Relaxed structures from a DFT study of the aqueous cleavage of the W-O bond of WO2(OH)-OWO2OH (a cluster model of WO3) by acetic acid; 3 further explicit waters

They can include metastable forms and fragments. Learned potentials proposed many of the starting structures.

The reactants' complex (2 C, 12 H, 12 O and 2 W atoms, singlet), relaxed in B3LYP-D4 in a continuum of water:
28
pbc="F F F"
O -0.188 0.184 2.72
W -0.803 -1.168 1.806
O -0.706 -2.58 2.804
O -2.595 -0.788 1.371
O 0.237 -1.447 0.319
W 1.474 -1.331 -1.221
O 1.823 -3.015 -1.42
O 0.221 -0.999 -2.398
O 3.042 -0.69 -2.133
O -1.185 1.644 -0.544
C -2.188 1.127 -1.036
C -3.575 1.635 -0.785
O -2.136 0.096 -1.857
O 2.309 0.984 1.864
O 1.362 0.887 -0.688
O 2.89 -1.29 0.589
H -3.26 -1.495 1.304
H 3.125 0.273 -2.222
H -1.201 -0.223 -2.029
H -3.596 2.251 0.121
H -4.286 0.802 -0.709
H -3.873 2.255 -1.647
H 1.479 0.828 2.365
H 2.864 1.573 2.398
H 0.409 1.178 -0.671
H 1.737 1.124 0.193
H 3.825 -1.325 0.331
H 2.795 -0.491 1.174

The products' complex (2 C, 12 H, 12 O and 2 W atoms, singlet), relaxed in B3LYP-D4 in a continuum of water:
28
pbc="F F F"
O 1.265 1.328 -1.277
W 2.496 1.703 -0.061
O 1.767 2.683 1.199
O 3.936 2.597 -0.919
O 3.029 0.187 0.688
W -2.59 0.106 -0.184
O -3.909 0.801 -1.059
O -2.272 1.098 1.207
O -3.413 -1.377 0.666
O -0.647 -1.056 0.02
C -0.821 -1.7 -1.073
C 0.184 -2.673 -1.575
O -1.887 -1.412 -1.7
O -1.268 1.26 -1.396
O 0.033 1.187 2.799
O 1.073 -0.946 1.952
H 4.6 3.079 -0.396
H -3.995 -1.958 0.148
H -1.486 1.299 -2.342
H 0.586 -3.263 -0.74
H -0.246 -3.32 -2.348
H 1.016 -2.093 -2.008
H 0.602 1.835 2.321
H -0.243 1.261 -1.312
H 0.644 -0.087 2.388
H -0.822 1.204 2.312
H 0.451 -1.143 1.183
H 1.918 -0.599 1.505

An intermediate (2 C, 12 H, 12 O and 2 W atoms, singlet), relaxed in B3LYP-D4 in a continuum of water:
28
pbc="F F F"
O -1.499 1.276 -3.256
W -1.627 -0.009 -2.095
O -3.418 -0.199 -1.633
O -1.034 -1.485 -2.824
O -0.594 0.373 -0.611
W -0.534 -0.09 1.316
O -1.304 -1.648 1.257
O -1.791 0.969 1.856
O 0.491 -0.348 2.92
O 2.638 1.176 -0.057
C 1.906 2.041 0.591
C 2.38 3.455 0.547
O 0.864 1.719 1.187
O -3.792 -2.095 0.084
O 1.423 -1.097 0.439
O 1.037 -2.754 -1.525
H 1.798 -2.792 -2.125
H 0.947 0.415 3.31
H 2.254 0.249 0.033
H 1.931 4.034 1.362
H 2.056 3.884 -0.416
H 3.477 3.498 0.585
H -3.654 -0.955 -0.984
H -4.501 -1.922 0.722
H 1.285 -1.738 -0.339
H -2.954 -2.007 0.594
H 1.913 -1.586 1.12
H 0.305 -2.364 -2.057

An intermediate (2 C, 12 H, 12 O and 2 W atoms, singlet), relaxed in B3LYP-D4 in a continuum of water:
28
pbc="F F F"
O -1.617 -0.05 1.85
W -2.442 0.446 0.387
O -4.145 0.201 0.617
O -2.166 2.268 0.069
O -1.854 -0.565 -1.025
W -0.409 -1.031 -2.33
O -1.489 -1.742 -3.481
O -0.09 0.606 -2.841
O 1.251 -1.792 -2.934
O 0.873 -0.734 -0.357
C 0.579 -1.905 0.044
C 1.082 -2.455 1.334
O -0.153 -2.592 -0.74
O 1.618 1.453 0.732
O 0.337 1.531 2.916
O 0.2 2.693 -1.063
H -1.275 2.549 -0.303
H 1.324 -2.76 -2.971
H 1.418 0.517 0.385
H 2.023 -2.992 1.127
H 0.363 -3.17 1.754
H 1.292 -1.644 2.042
H 1.132 2.055 0.077
H 1.139 1.525 1.651
H -0.402 0.922 2.67
H 0.806 1.096 3.646
H 0.155 2.029 -1.796
H 0.452 3.54 -1.462

An intermediate (2 C, 12 H, 12 O and 2 W atoms, singlet), relaxed in B3LYP-D4 in a continuum of water:
28
pbc="F F F"
O -2.368 1.717 -0.773
W -0.925 1.016 -1.417
O 0.393 2.088 -1.04
O -1.291 1.375 -3.254
O -0.701 -0.272 0.093
W 0.95 -1.363 1.169
O 2.395 -1.772 2.03
O -0.072 -2.745 1.349
O 1.544 -1.682 -0.657
O -1.966 0.197 2.282
C -1.008 0.152 3.067
C -1.106 0.621 4.489
O 0.168 -0.297 2.716
O -0.265 -0.834 -2.334
O 1.945 0.684 0.784
O 0.241 -0.256 -4.885
H -0.771 0.972 -3.985
H 2.419 -1.336 -0.9
H -1.36 -0.077 0.833
H -0.798 -0.192 5.164
H -0.402 1.455 4.637
H -2.126 0.946 4.724
H 0.45 -1.286 -1.793
H 0.022 -0.778 -3.284
H 1.473 1.301 0.178
H 2.16 1.192 1.583
H 1.142 -0.037 -5.172
H -0.144 -0.787 -5.601

A reactant or product on its own (2 H, 7 O and 2 W atoms, singlet), relaxed in B3LYP-D4 in a continuum of water:
11
pbc="F F F"
O -0.228 2.588 -0.839
W -0.956 1.049 -1.123
O -0.57 0.574 -2.736
O -2.811 1.26 -0.918
O -0.239 -0.227 0.076
W 1.154 -0.671 1.278
O 2.332 -1.953 0.576
O 2.083 0.738 1.639
O 0.449 -1.233 2.748
H -3.438 0.774 -1.482
H 2.223 -2.899 0.78

A reactant or product on its own (2 C, 4 H, 5 O and 1 W atoms, singlet), relaxed in B3LYP-D4 in a continuum of water:
12
pbc="F F F"
C 1.112 1.835 1.029
C 0.155 1.297 0.012
O -0.452 1.949 -0.812
O 0.015 -0.046 0.085
W -0.962 -1.442 -0.79
O -2.646 -1.077 -0.76
O -0.486 -1.53 -2.44
O -0.714 -3.088 0.076
H 0.764 1.557 2.036
H 1.192 2.924 0.941
H 2.097 1.365 0.882
H -0.075 -3.744 -0.259

A reactant or product on its own (2 H, 4 O and 1 W atoms, singlet), relaxed in B3LYP-D4 in a continuum of water:
7
pbc="F F F"
O 1.027 1.524 0.041
W -0.237 0.355 -0.078
O -1.723 1.171 -0.428
O 0.098 -0.835 -1.501
O -0.464 -0.538 1.566
H 1.011 -1.031 -1.777
H 0.287 -0.645 2.177
